Relaxed structures: amorphous SiO2/HfO2 with an oxide layer of 75% Ta and 25% W

Each slab has the added oxide between SiO2 below and HfO2 above. Learned potentials melted, quenched and relaxed it. DFT then relaxed only its middle, for up to 12 steps.

A slab (Hf24O117Si24Ta6W2), relaxed in r2SCAN:
173
Lattice="10.5 0 0 0 10.5 0 0 0 30" pbc="T T F"
O 3.696 0.195 5.245
O 1.957 2.213 5.282
O 0.95 10.071 5.331
O 6.264 9.827 5.445
O 7.103 7.134 5.618
O 8.821 9.131 5.628
Si 2.177 0.62 5.705
O 6.562 4.452 5.713
O 9.173 5.46 5.708
O 1.336 4.87 5.798
O 0.394 7.495 5.959
Si 5.102 0.3 6.101
Si 2.313 3.588 6.148
O 3.919 3.954 6.057
Si 7.304 8.705 6.073
Si 10.387 9.056 6.115
O 5.554 1.892 6.221
Si 7.601 5.665 6.155
Si 0.138 5.901 6.309
Si 5.445 3.518 6.515
O 2.238 0.575 7.313
O 4.855 10.169 7.585
O 2.057 3.175 7.696
O 6.982 8.707 7.686
O 10.259 9.547 7.658
O 7.612 5.646 7.777
O 0.058 5.784 7.924
O 5.776 3.847 8.105
Si 1.889 1.726 8.38
O 4.657 7.613 8.49
Si 5.565 8.991 8.451
O 0.335 1.472 8.777
Si 6.919 4.729 8.909
O 2.159 6.837 8.99
Si 10.296 10.442 8.987
O 7.897 3.39 9.239
O 8.748 0.522 9.294
Si 0.873 5.875 9.285
O 3.018 1.574 9.509
Si 3.63 7.002 9.669
Si 8.152 1.926 9.942
O 5.813 9.432 9.954
O 1.395 4.549 10.153
O 4.101 5.545 10.205
O 6.836 5.668 10.217
O 0.562 9.78 10.227
O 6.72 1.401 10.504
O 10.347 6.271 10.531
Si 5.945 0.104 11.046
Si 3.616 1.905 10.959
O 4.621 3.182 10.954
O 3.415 7.803 11.098
O 9.113 2.333 11.176
O 4.478 0.624 11.485
Si 4.343 4.655 11.548
Si 0.668 5.181 11.51
O 9.193 8.984 11.725
Si 7.052 5.785 11.837
Si 0.196 9.573 11.81
O 2.34 2.173 11.9
O 7.98 4.574 12.312
O 6.722 9.89 12.272
Si 9.025 3.337 12.431
O 5.563 5.43 12.397
O 1.653 6.102 12.365
O 7.424 7.256 12.417
Si 2.452 7.492 12.396
O 1.272 8.559 12.421
O 10.438 4.141 12.475
Si 7.889 8.807 12.646
O 0.278 0.352 12.783
O 3.414 4.521 12.838
Ta 1.825 1.39 13.549
O 8.565 2.358 13.643
O 3.342 7.42 13.803
O 2.824 10.102 13.913
O 8.316 9.38 14.117
O 3.452 1.929 14.538
O 0.786 2.378 14.503
Hf 4.36 5.169 14.511
Ta 8.276 0.761 14.638
O 5.467 3.59 14.873
Ta 3.485 8.942 15.117
O 5.446 8.908 15.141
O 6.553 0.981 15.272
O 5.881 6.226 15.315
Ta 4.922 2.002 15.657
O 9.345 0.937 16.039
O 3.055 5.186 15.95
O 1.943 8.952 16.232
O 3.837 0.077 16.432
Ta 5.981 7.645 16.466
O 0.474 3.78 17.089
O 1.011 0.951 17.219
O 4.251 7.767 17.216
O 4.484 2.534 17.306
O 7.61 7.762 17.309
O 8.05 2.714 17.387
Hf 1.914 5.07 17.522
W 2.323 10.341 17.506
Ta 9.826 2.343 17.616
O 0.759 6.843 17.739
O 2.106 9.03 18.815
O 3.033 0.847 18.925
O 2.76 3.862 18.892
O 9.322 0.988 18.97
O 5.929 6.423 19.082
O 9.637 8.772 19.054
O 5.936 8.91 19.143
O 6.021 3.714 19.192
O 2.578 6.393 19.205
O 6.012 1.185 19.257
O 9.558 3.428 19.264
Hf 4.357 2.541 19.41
O 9.424 6.369 19.412
W 0.461 7.542 19.401
Hf 4.283 7.638 19.431
Hf 7.666 7.729 19.425
Hf 7.637 2.512 19.508
Hf 2.584 4.962 20.743
Hf 6.031 5.11 20.704
Hf 5.948 10.3 20.666
Hf 9.558 10.395 20.655
Hf 9.638 4.804 20.763
O 0.781 9.034 20.798
O 4.073 9.156 20.763
O 7.797 9.253 20.769
Hf 2.41 10.396 20.754
O 4.278 3.892 20.988
O 0.9 4.006 21.043
O 7.767 3.959 20.98
O 0.756 6.53 21.005
O 0.764 1.063 21.136
O 4.185 1.214 21.137
O 7.829 1.229 21.149
O 4.303 6.47 21.139
O 7.554 6.558 21.133
O 2.496 0.085 22.808
O 6.001 0.085 22.808
O 9.499 0.084 22.809
O 2.504 5.335 22.808
O 6.005 5.335 22.805
O 9.501 5.334 22.807
O 2.505 2.612 23.008
O 6.006 2.613 23.005
O 9.504 2.612 23.006
O 2.504 7.863 23.002
O 6.002 7.862 23
O 9.504 7.862 23.002
Hf 0.753 1.5 23.294
Hf 4.256 1.502 23.293
Hf 7.754 1.5 23.294
Hf 0.754 6.751 23.29
Hf 4.253 6.751 23.288
Hf 7.753 6.75 23.287
Hf 2.505 4.086 24.395
Hf 6.006 4.09 24.392
Hf 9.504 4.086 24.394
Hf 2.502 9.338 24.393
Hf 6.002 9.335 24.392
Hf 9.502 9.337 24.392
O 0.751 0.132 24.767
O 4.25 0.133 24.764
O 7.752 0.133 24.769
O 0.753 2.94 24.822
O 4.257 2.942 24.819
O 7.755 2.943 24.819
O 0.754 5.382 24.763
O 4.256 5.383 24.762
O 7.753 5.386 24.765
O 0.752 8.191 24.815
O 4.253 8.191 24.815
O 7.751 8.192 24.812

A slab (Hf24O117Si24Ta6W2), relaxed in r2SCAN:
173
Lattice="10.5 0 0 0 10.5 0 0 0 30" pbc="T T F"
O 6.327 1.685 5.235
O 8.274 3.358 5.154
O 5.627 4.313 5.469
O 10.084 5.055 5.563
O 4.597 10.316 5.595
O 1.891 0.118 5.694
Si 6.782 3.162 5.725
O 0.167 2.249 5.868
Si 9.652 3.538 6.01
O 1.067 7.062 6.016
O 9.02 7.674 6.035
O 9.786 10.264 5.995
O 7.184 9.766 6.097
Si 5.993 0.391 6.163
O 3.271 8.268 6.235
O 3.303 5.57 6.31
Si 3.222 9.884 6.315
Si 0.534 0.724 6.397
Si 10.114 6.482 6.373
Si 8.67 9.215 6.526
Si 4.653 4.762 6.735
Si 2.508 6.942 6.727
O 6.888 3.154 7.354
O 4.352 3.371 7.571
O 9.363 3.619 7.593
O 5.704 0.952 7.687
O 5.41 5.811 7.7
O 3.261 10.345 7.867
O 0.81 0.624 8.027
O 9.987 6.098 7.965
O 8.748 9.251 8.147
Si 5.638 2.513 8.16
O 2.224 7.022 8.32
Si 9.175 4.836 8.632
O 6.569 7.898 8.645
Si 2.168 0.381 8.917
O 7.698 5.417 8.896
Si 6.348 6.304 8.9
Si 7.787 8.764 9.338
O 2.563 1.896 9.466
O 3.094 4.728 9.611
O 5.856 2.711 9.716
Si 2.413 6.233 9.733
O 9.674 4.233 10.014
O 2.054 9.794 10.091
O 7.155 9.976 10.219
O 8.668 7.825 10.32
Si 2.689 3.276 10.351
O 5.714 6.069 10.425
O 1.055 5.983 10.53
O 3.268 7.381 10.554
O 4.575 9.748 10.679
Si 3.188 8.961 10.903
O 1.372 3.602 11.185
Si 0.117 4.747 11.223
Si 5.475 2.695 11.28
Si 5.989 10.192 11.324
O 3.884 2.914 11.408
Si 9.473 7.507 11.684
O 5.942 1.24 11.834
O 0.37 8.328 11.787
O 6.169 3.984 12.012
Si 5.689 5.546 11.964
O 9.66 5.951 11.968
O 2.781 9.045 12.486
O 10.082 3.767 12.642
O 6.214 9.207 12.59
O 4.213 5.537 12.774
O 6.528 6.561 12.915
O 8.614 8.145 12.909
Si 1.391 8.419 13.011
Si 7.07 8.041 13.298
O 1.678 6.917 13.642
O 1.858 4.214 14.052
Ta 2.977 5.713 14.173
O 0.793 9.307 14.199
Ta 0.063 3.462 14.329
O 0.679 1.65 14.727
O 8.703 2.803 14.693
O 3.993 7.456 14.901
O 7.048 8.371 14.902
O 6.844 0.834 14.969
Ta 0.54 0.03 15.638
O 6.051 3.468 15.565
O 10.087 4.808 15.646
W 7.343 2.381 15.802
O 9.203 10.204 15.8
O 3.052 5.299 16.093
Ta 7.327 9.75 16.15
W 3.907 8.57 16.294
O 2.339 9.426 16.255
O 5.236 9.754 16.339
O 8.353 3.276 17.258
O 0.767 0.662 17.365
O 7.217 1.109 17.43
O 1.04 3.39 17.446
Ta 9.748 4.807 17.515
O 7.644 8.697 17.597
O 3.949 3.044 17.666
Ta 2.673 4.362 17.683
O 4.151 7.561 17.714
O 8.484 6.096 17.827
O 0.707 5.904 18.217
Hf 0.934 1.729 19.009
Hf 7.945 2.176 19.054
O 3.258 5.51 19.138
O 2.733 0.693 19.16
Hf 7.814 7.499 19.24
O 9.559 1.031 19.328
O 9.621 3.655 19.278
O 9.655 8.728 19.342
O 6.071 3.003 19.518
O 5.965 8.576 19.509
Hf 4.151 2.146 19.567
O 2.384 3.205 19.61
O 2.505 8.26 19.644
O 6.335 6.079 19.767
Hf 4.418 7.23 19.844
Hf 0.621 7.365 19.766
O 9.218 6.414 20.335
O 7.527 0.691 20.564
O 4.508 0.574 20.832
Hf 9.549 10.072 20.846
O 0.899 0.589 20.85
Hf 2.589 9.917 20.851
Hf 5.997 4.513 20.954
Hf 2.597 4.665 21.042
Hf 6.124 9.858 21.028
Hf 9.755 4.645 21.06
O 1.049 5.914 21.068
O 4.32 5.84 21.343
O 4.293 3.289 21.364
O 7.872 3.729 21.389
O 0.725 8.669 21.444
O 7.874 8.678 21.383
O 0.829 3.44 21.536
O 4.308 8.588 21.461
O 2.582 4.57 23.103
O 6.083 4.574 23.104
O 9.574 4.575 23.105
O 2.582 9.819 23.098
O 6.083 9.823 23.099
O 9.573 9.823 23.099
O 2.585 2.044 23.294
O 6.087 2.046 23.299
O 9.584 2.047 23.297
O 2.584 7.293 23.296
O 6.084 7.295 23.3
O 9.583 7.296 23.297
Hf 0.835 3.159 23.585
Hf 4.335 3.159 23.585
Hf 7.834 3.164 23.588
Hf 0.835 8.408 23.581
Hf 4.336 8.408 23.582
Hf 7.834 8.413 23.585
Hf 2.585 0.572 24.681
Hf 6.085 0.573 24.685
Hf 9.583 0.574 24.683
Hf 2.584 5.822 24.685
Hf 6.085 5.824 24.689
Hf 9.583 5.825 24.688
O 0.836 1.719 25.11
O 4.334 1.719 25.111
O 7.835 1.721 25.111
O 0.833 4.529 25.056
O 4.334 4.528 25.058
O 7.832 4.53 25.067
O 0.835 6.971 25.111
O 4.334 6.971 25.112
O 7.836 6.972 25.113
O 0.832 9.778 25.051
O 4.334 9.778 25.053
O 7.832 9.78 25.061

A slab (Hf24O117Si24Ta6W2), relaxed in r2SCAN:
173
Lattice="10.5 0 0 0 10.5 0 0 0 30" pbc="T T F"
O 10.432 10.447 5.048
O 2.629 0.649 5.149
O 0.204 5.222 5.146
O 7.85 9.579 5.172
O 0.784 2.546 5.327
O 2.8 4.302 5.266
O 8.093 5.905 5.337
O 5.471 4.987 5.378
O 6.049 7.687 5.531
O 9.876 7.841 5.5
O 5.212 10.276 5.545
Si 1.084 0.961 5.63
Si 1.238 4.073 5.728
Si 9.383 9.387 5.742
Si 6.55 6.152 5.845
Si 9.622 6.257 5.847
O 4.524 2.376 5.862
Si 6.425 9.243 5.929
Si 4.026 0.804 6.018
Si 4.257 4.004 5.961
O 1.032 0.646 7.218
O 1.184 4.244 7.34
O 9.28 9.691 7.347
O 6.723 6.075 7.439
O 4.113 4.438 7.519
O 9.85 6.064 7.466
O 6.734 9.429 7.532
O 3.598 0.367 7.551
Si 2.177 0.593 8.34
Si 8.024 10.09 8.295
O 7.815 1.216 8.386
Si 0.467 5.274 8.36
O 5.628 2.714 8.665
Si 6.351 6.505 8.912
Si 4.75 4.033 8.955
O 1.703 6.012 9.108
O 1.817 9.732 9.171
O 2.235 1.82 9.342
O 5.285 7.682 9.251
Si 6.989 2.189 9.428
O 10.085 4.689 9.56
O 5.682 5.182 9.566
O 7.74 6.896 9.639
O 8 9.619 9.826
O 7.93 3.418 9.9
O 3.737 3.684 10.164
Si 1.202 9.336 10.611
Si 3.006 2.338 10.668
Si 9.024 4.284 10.698
Si 1.946 6.43 10.667
O 6.566 1.507 10.846
Si 4.846 7.671 10.83
O 1.035 7.754 10.84
O 3.499 6.786 10.923
O 10.275 9.999 10.906
Si 7.689 6.917 11.269
O 4.669 9.193 11.331
Si 8.747 9.675 11.26
O 3.969 1.238 11.371
O 8.375 5.487 11.607
O 1.905 2.699 11.744
O 1.421 5.304 11.711
O 6.107 7.03 11.67
O 2.179 9.937 11.712
O 9.922 3.478 11.777
O 8.499 8.187 11.893
Si 3.702 10.277 12.03
Si 0.927 3.854 12.245
O 8.302 0.36 12.281
Si 7.038 1.406 12.402
O 7.226 2.904 13.053
O 2.846 7.607 13.421
O 6.027 0.725 13.451
O 3.756 10.113 13.666
O 1.008 3.699 13.844
O 1.334 10.106 14.169
O 6.267 8.74 14.441
O 7.391 6.036 14.484
Ta 7.101 4.064 14.6
W 2.46 8.664 14.678
O 9.049 4.027 14.812
O 0.483 8.052 14.929
Ta 5.268 10.471 15.043
O 9.976 1.512 15.053
O 5.3 4.3 15.126
O 8.679 9.241 15.249
Ta 10.289 10.155 15.295
W 0.119 3.288 15.44
Ta 7.382 7.669 15.424
O 4.72 1.566 15.809
O 3.974 9.072 15.796
O 0.601 5.142 15.955
O 2.401 7.316 16.14
O 7.201 3.059 16.211
O 1.629 2.61 16.278
Ta 0.398 6.872 16.457
O 9.002 7.086 16.749
O 6.111 7.283 16.715
O 6.351 10.202 16.676
Hf 4.971 3.355 16.913
O 0.659 9.919 16.882
O 9.892 3.217 17.229
Hf 4.21 7.243 17.262
O 3.747 5.319 17.514
O 6.319 4.517 18.03
O 3.407 2.86 18.227
Hf 8.039 3.222 18.208
O 0.56 7.532 18.246
O 8.498 1.08 18.313
O 6.104 1.975 18.311
Hf 1.403 2.774 18.288
O 3.263 8.654 18.371
Ta 6.871 10.457 18.466
O 1.17 4.872 18.645
O 7.581 8.779 18.657
Hf 1.323 9.441 18.808
O 0.871 0.964 18.948
O 8.628 5.199 19.018
Hf 9.032 7.443 19.177
O 4.911 6.796 19.317
Hf 3.128 5.086 19.469
O 5.244 10.386 19.594
O 10.016 9.378 19.734
O 9.725 2.897 19.806
Hf 6.42 5.306 19.899
Hf 9.636 0.889 20.101
Hf 5.472 2.175 20.2
O 4.67 3.984 20.214
Hf 10.396 4.793 20.204
Hf 4.114 8.627 20.239
O 7.11 3.289 20.255
O 1.956 3.469 20.409
O 2.588 6.819 20.394
O 2.463 9.947 20.424
O 7.675 0.361 20.541
O 10.075 6.686 20.649
O 7.468 6.906 20.578
O 5.658 8.769 21.78
O 0.485 1.276 21.973
O 5.886 5.348 21.996
O 0.741 4.932 22.096
O 3.177 8.552 22.141
O 5.989 1.586 22.198
O 3.254 5.09 22.2
O 0.798 8.539 22.239
O 3.194 1.434 22.286
Hf 2.354 3.297 22.428
Hf 2.147 6.752 22.447
Hf 7.18 10.246 22.434
O 8.449 4.79 22.49
Hf 2.065 10.248 22.511
Hf 7.39 6.617 22.617
O 8.425 8.642 22.661
O 8.499 1.158 23.086
Hf 7.301 3.095 23.576
Hf 4.664 8.525 23.555
Hf 10.028 4.976 23.674
Hf 4.783 5.225 23.709
Hf 10.086 8.317 23.712
Hf 4.716 1.338 23.808
Hf 10.261 1.638 23.807
O 3.94 3.302 23.878
O 1.024 3.301 23.954
O 0.834 6.728 24.016
O 3.52 6.842 24.045
O 6.012 7.054 23.991
O 5.959 10.061 24.004
O 8.894 6.668 24.135
O 3.409 10.185 24.117
O 0.432 10.213 24.16
O 9.111 3.248 24.516
O 6.472 4.581 24.496
O 6.241 2.029 24.816

A slab (Hf24O117Si24Ta6W2), relaxed in r2SCAN:
173
Lattice="10.5 0 0 0 10.5 0 0 0 30" pbc="T T F"
O 8.019 7.15 5.2
O 6.321 9.27 5.305
O 5.318 6.712 5.452
O 4.869 4.063 5.593
O 8.17 0.663 5.655
O 5.598 1.404 5.827
O 0.346 6.641 5.847
Si 6.573 7.713 5.778
O 3.066 2.214 6.005
Si 6.651 0.181 6.092
O 2.818 5.676 6.098
O 0.367 1.914 6.243
Si 4.449 5.534 6.192
Si 9.285 6.987 6.238
Si 4.62 2.615 6.325
O 8.524 3.012 6.424
Si 9.27 1.555 6.52
O 1.88 10.378 6.57
Si 1.857 1.486 6.802
Si 1.638 6.504 6.849
O 9.398 8.479 6.891
O 8.886 5.684 7.121
O 2.342 7.92 7.169
O 6.735 7.722 7.398
Si 8.494 4.187 7.537
O 6.513 10.289 7.69
O 9.37 0.597 7.844
O 4.791 5.529 7.788
Si 1.972 9.331 7.804
O 4.869 2.918 7.926
Si 9.541 9.507 8.147
O 7.057 4.287 8.237
O 1.124 5.967 8.315
O 2.27 1.735 8.39
Si 6.81 8.898 8.508
O 9.59 3.572 8.565
Si 5.484 4.293 8.582
O 0.569 9.319 8.64
O 3.149 9.835 8.796
O 8.322 9.054 9.131
Si 0.134 4.846 9.155
Si 2.886 0.806 9.576
O 5.774 8.519 9.675
O 9.758 5.974 9.979
O 5.101 4.143 10.14
O 4.067 1.619 10.342
O 0.886 3.989 10.348
O 1.791 0.464 10.732
O 6.562 2.08 10.85
Si 5.071 2.734 10.993
O 8.929 3.344 10.978
O 3.933 7.287 11.232
Si 5.345 8.087 11.167
O 1.28 7.045 11.334
Si 10.28 6.463 11.444
Si 10.37 3.712 11.63
Si 7.869 2.395 11.725
O 6.528 7.112 11.796
O 9.247 7.57 12.037
Si 2.604 7.477 12.149
O 5.25 9.424 12.074
O 8.624 1.031 12.166
Si 1.87 0.005 12.272
O 10.293 5.146 12.401
O 2.474 9.04 12.49
O 4.865 3.162 12.555
O 0.203 2.531 12.669
O 2.852 1.039 13.05
O 0.424 10.485 13.001
O 7.516 3.248 13.068
Si 9.871 1.199 13.199
W 7.747 7.591 13.163
O 2.725 6.665 13.545
O 7.749 9.285 13.696
Hf 5.647 9.773 13.936
O 6.025 1.147 14.002
Ta 5.996 3.099 14.178
O 5.889 7.725 14.322
O 8.327 6.521 14.369
O 9.336 1.258 14.709
Ta 3.027 1.522 14.871
O 1.518 2.627 14.971
O 6.063 4.816 14.993
O 3.932 10.089 15.044
Si 2.356 6.463 15.117
O 4.321 2.711 15.283
O 1.127 5.454 15.309
O 7.194 2.498 15.837
O 9.264 4.396 15.795
O 2.07 7.973 15.757
O 3.617 5.821 15.913
Hf 5.569 6.51 15.906
Ta 0.632 3.805 16.245
W 8.505 1.495 16.476
O 8.045 10.2 16.508
O 2.609 0.777 16.628
Ta 3.14 9.193 16.735
O 7.41 6.987 16.814
O 10.194 2.226 16.897
O 4.688 8.258 16.896
Ta 8.81 5.637 17.117
O 2.324 3.63 17.295
O 0.056 4.977 17.813
O 5.2 5.77 17.875
Hf 8.224 8.751 17.95
O 9.647 7.254 18.037
O 8.107 1.697 18.246
Ta 3.398 4.991 18.243
O 2.435 6.567 18.243
Hf 3.276 1.584 18.366
O 2.317 9.514 18.395
O 7.934 4.854 18.523
O 4.722 0.289 18.623
O 4.463 3.185 18.661
O 9.133 9.976 19.079
O 6.734 8.451 19.205
Hf 0.695 6.387 19.312
O 1.619 1.504 19.421
Hf 5.746 6.69 19.6
O 1.896 4.587 19.68
O 4.285 5.248 20.126
Hf 8.573 1.069 20.171
O 4.443 7.923 20.256
O 0.891 8.048 20.251
Hf 5.142 9.756 20.294
Hf 1.471 9.889 20.297
O 9.806 2.828 20.364
Hf 8.464 4.334 20.448
O 7.055 2.868 20.559
Hf 5.084 3.448 20.631
Hf 1.386 3.024 20.746
O 10.125 5.527 20.842
O 6.823 0.273 20.909
O 6.856 5.637 20.925
O 3.321 10.469 20.943
O 10.383 0.432 21.026
O 3.363 2.64 21.037
O 1.57 4.29 22.581
O 5.066 4.291 22.584
O 8.575 4.294 22.584
O 1.566 9.541 22.576
O 5.075 9.542 22.577
O 8.57 9.543 22.576
O 1.574 1.569 22.765
O 5.069 1.57 22.77
O 8.572 1.569 22.77
O 1.571 6.815 22.774
O 5.071 6.817 22.772
O 8.569 6.818 22.772
Hf 3.32 0.452 23.055
Hf 6.82 0.452 23.058
Hf 10.322 0.45 23.057
Hf 3.32 5.699 23.067
Hf 6.819 5.702 23.064
Hf 10.32 5.699 23.067
Hf 1.573 3.034 24.163
Hf 5.069 3.034 24.165
Hf 8.573 3.035 24.163
Hf 1.57 8.285 24.161
Hf 5.071 8.286 24.161
Hf 8.57 8.289 24.161
O 3.316 4.325 24.54
O 6.821 4.328 24.535
O 10.325 4.327 24.541
O 3.318 9.576 24.523
O 6.822 9.581 24.533
O 10.319 9.579 24.532
O 3.32 1.882 24.59
O 6.82 1.888 24.586
O 10.324 1.885 24.583
O 3.323 7.135 24.593
O 6.819 7.138 24.59
O 10.319 7.138 24.589

A slab (Hf24O117Si24Ta6W2), relaxed in r2SCAN:
173
Lattice="10.5 0 0 0 10.5 0 0 0 30" pbc="T T F"
O 5.676 0.878 5.103
O 5.989 3.707 5.235
O 4.788 8.552 5.319
O 7.83 5.786 5.511
O 5.156 6.067 5.866
Si 5.198 10.013 5.922
Si 5.959 2.256 5.985
Si 6.423 5.077 6.011
O -0.001 6.681 5.958
O 2.629 6.923 5.997
Si 4.192 7.309 6.225
O 2.158 2.069 6.38
O 1.403 4.589 6.375
Si 8.938 6.659 6.365
O 8.448 8.192 6.359
O 8.978 0.225 6.593
O 7.445 2.252 6.609
O 3.774 10.405 6.591
Si 1.363 6.176 6.698
O 10.113 2.678 6.901
O 6.44 9.789 6.943
O 4.737 2.256 7.085
Si 1.163 3.161 7.061
Si 3.377 1.341 7.175
Si 8.837 1.728 7.206
Si 8.029 9.513 7.151
O 6.666 4.734 7.605
O 4.245 7.67 7.823
O 8.926 6.031 7.876
O 1.363 6.406 8.326
O 6.693 7.176 8.446
O 1.645 3.34 8.617
Si 7.486 5.762 8.559
O 2.813 1.052 8.672
O 8.643 1.626 8.813
O 8.263 9.516 8.761
Si 5.213 7.354 9.063
O 0.415 9.447 9.314
Si 8.057 0.337 9.68
Si 2.112 2.159 9.689
O 4.887 5.99 9.804
O 7.807 5.016 9.944
Si 1.217 5.954 9.868
O 5.158 8.652 9.984
O 10.494 4.928 10.051
O 0.711 1.591 10.242
O 6.591 0.308 10.375
O 2.542 5.441 10.606
Si 9.112 4.574 10.805
O 0.894 7.274 10.803
W 10.485 8.854 10.844
O 9.128 0.285 10.937
O 2.915 2.65 11.006
O 8.822 7.971 11.043
Si 5.406 9.849 11.009
O 9.092 3 11.138
Si 4.044 5.707 11.15
Si 10.014 1.679 11.291
O 4.109 0.112 11.505
O 4.631 4.382 11.819
O 9.041 5.491 12.13
O 6.705 6.745 12.076
Si 8.297 6.926 12.226
O 4.173 6.971 12.161
O 0.793 9.746 12.16
Si 3.66 3.206 12.386
O 5.775 9.141 12.493
O 10.437 1.541 12.804
Si 5.531 7.535 12.883
O 4.558 2.147 13.18
O 2.638 4.05 13.401
Hf 4.171 0.215 13.545
O 8.636 7.582 13.61
O 2.377 1.098 13.94
Ta 0.758 0.284 14.026
O 2.907 9.057 14.059
O 5.595 7.387 14.466
O 0.26 8.954 14.568
O 3.206 6.591 14.827
Ta 1.999 4.949 14.97
O 0.812 6.522 15.08
O 5.374 10.251 15.108
O 10.101 1.212 15.216
O 0.622 3.694 15.311
Hf 9.19 7.922 15.428
Ta 1.991 8.139 15.393
O 7.888 9.361 15.794
Si 10.07 2.644 15.972
O 8.657 3.395 16.1
O 6.06 5.202 16.104
O 1.759 10.174 16.05
Hf 4.771 6.682 16.166
Si 6.348 9.609 16.206
O 8.647 6.215 16.308
O 2.983 4.705 16.506
O 3.196 2.171 16.98
Ta 7.658 4.839 17.017
O 3.021 7.825 17.044
O 5.934 8.22 16.989
O 10.479 8.159 17.078
O 0.186 2.196 17.431
O 6.255 0.217 17.488
Ta 2.212 0.718 17.543
O 6.436 3.088 17.485
O 3.549 10.204 18.251
Hf 3.188 3.668 18.407
W 6.06 1.738 18.483
O 4.443 5.136 18.626
O 7.081 5.937 18.555
O 8.757 4.099 18.692
O 1.373 4.529 18.824
O 8.517 9.499 18.779
O 0.983 10.012 18.754
Ta 10.219 8.439 18.874
Hf 10.42 3.139 19.221
Hf 3.133 8.373 19.223
O 1.913 1.935 19.328
O 4.575 2.224 19.291
O 4.98 7.712 19.303
Hf 6.953 8.014 19.266
O 1.245 7.373 19.413
O 9.055 7.122 19.622
O 7.351 1.676 19.707
O 10.018 1.579 20.439
Hf 8.159 5.321 20.36
Hf 8.437 0.149 20.495
Hf 1.627 5.643 20.539
Hf 4.974 5.802 20.452
Hf 1.306 0.429 20.553
O 3.119 4.298 20.817
O 3.213 6.859 20.753
O 6.863 9.447 20.785
O 2.826 9.599 20.809
O 6.534 4.279 20.883
O 10.172 4.502 20.87
O 6.756 6.811 20.858
O 10.179 9.498 20.869
O 1.369 0.194 22.561
O 4.869 0.197 22.562
O 8.361 0.198 22.563
O 1.37 5.443 22.561
O 4.867 5.446 22.56
O 8.361 5.447 22.561
O 1.373 2.918 22.753
O 4.874 2.92 22.758
O 8.373 2.922 22.759
O 1.374 8.168 22.754
O 4.874 8.171 22.759
O 8.372 8.172 22.759
Hf 3.123 4.035 23.045
Hf 6.622 4.037 23.048
Hf 10.123 4.034 23.045
Hf 3.124 9.285 23.047
Hf 6.622 9.288 23.05
Hf 10.124 9.284 23.046
Hf 1.373 1.448 24.145
Hf 4.873 1.45 24.148
Hf 8.372 1.451 24.148
Hf 1.374 6.697 24.143
Hf 4.874 6.698 24.147
Hf 8.372 6.701 24.146
O 3.124 0.155 24.518
O 6.619 0.158 24.522
O 10.12 0.155 24.515
O 3.123 5.404 24.517
O 6.618 5.407 24.52
O 10.12 5.405 24.513
O 3.121 2.597 24.572
O 6.624 2.6 24.574
O 10.126 2.596 24.571
O 3.123 7.846 24.572
O 6.625 7.849 24.574
O 10.126 7.846 24.571
